Relaxed surfaces of Hf5Ba3O13 (Pmma)

Miller indices refer to the conventional cell with roughly a = 4.1 Å, b = 4.1 Å, c = 35.2 Å. A slab's termination, or an adsorbate's site, needn't be the most stable one. Unless it was free, the lattice is the bulk crystal's, which may come from another functional.

A (001) slab with C added as an adsorbate (Ba12CHf20O52), relaxed in r2SCAN with the first 74 atoms held:
85
Lattice="4.1305 4.137 0 -4.1305 4.137 0 0 0 49.0805" pbc="T T F"
O 0 1.034 6.995
O -2.065 3.103 6.987
Hf 0 3.103 7.049
O 2.065 3.103 6.987
O 0 5.171 6.995
Hf 0 7.24 7.049
Ba -2.065 5.171 8.941
Ba 2.065 5.171 8.941
O 0 3.103 9.024
O 0 7.24 9.024
O 0 1.034 11.131
O -2.065 3.103 11.137
Hf 0 3.103 11.148
O 2.065 3.103 11.137
O 0 5.171 11.131
Hf 0 7.24 11.148
O 0 3.103 13.227
Ba -2.065 5.171 13.214
Ba 2.065 5.171 13.214
O 0 7.24 13.227
O 0 1.034 15.292
Hf 0 3.103 15.329
O 0 5.171 15.292
Hf 0 7.24 15.329
O -2.065 3.103 15.361
O 2.065 3.103 15.361
O 0 3.103 17.429
Ba -2.065 5.171 17.425
Ba 2.065 5.171 17.425
O 0 7.24 17.429
O 0 1.034 19.265
O 0 5.171 19.265
Hf 0 3.103 19.522
Hf 0 7.24 19.522
O -2.065 3.103 19.868
O 2.065 3.103 19.868
O 0 3.103 21.632
O 0 7.24 21.632
Hf -2.065 3.103 22.035
Hf 2.065 3.103 22.035
O -2.065 5.171 22.465
O 2.065 5.171 22.465
O -2.065 3.103 24.116
O 2.065 3.103 24.116
Hf -2.065 5.171 24.546
Hf 2.065 5.171 24.546
O 0 1.034 24.948
O 0 5.171 24.948
O -2.065 5.171 26.712
O 2.065 5.171 26.712
Hf 0 1.034 27.058
Hf 0 5.171 27.058
O 0 3.103 27.315
O 0 7.24 27.315
O 0 1.034 29.152
Ba -2.065 3.103 29.155
Ba 2.065 3.103 29.155
O 0 5.171 29.152
O -2.065 5.171 31.22
O 2.065 5.171 31.22
Hf 0 1.034 31.252
O 0 3.103 31.288
Hf 0 5.171 31.252
O 0 7.24 31.288
O 0 1.034 33.354
Ba -2.065 3.103 33.367
Ba 2.065 3.103 33.367
O 0 5.171 33.354
Hf 0 1.034 35.433
O 0 3.103 35.449
O -2.065 5.171 35.443
Hf 0 5.171 35.433
O 2.065 5.171 35.443
O 0 7.24 35.449
O 0 1.086 37.543
Ba -2.031 3.102 37.534
Ba 2.032 3.102 37.533
O 0 5.12 37.544
O -0.007 7.238 39.299
O -2.066 5.165 39.519
O 2.065 5.171 39.519
Hf 0.001 1.123 39.609
Hf 0.001 5.081 39.608
O 0.002 3.101 39.701
C 0.001 7.238 40.606
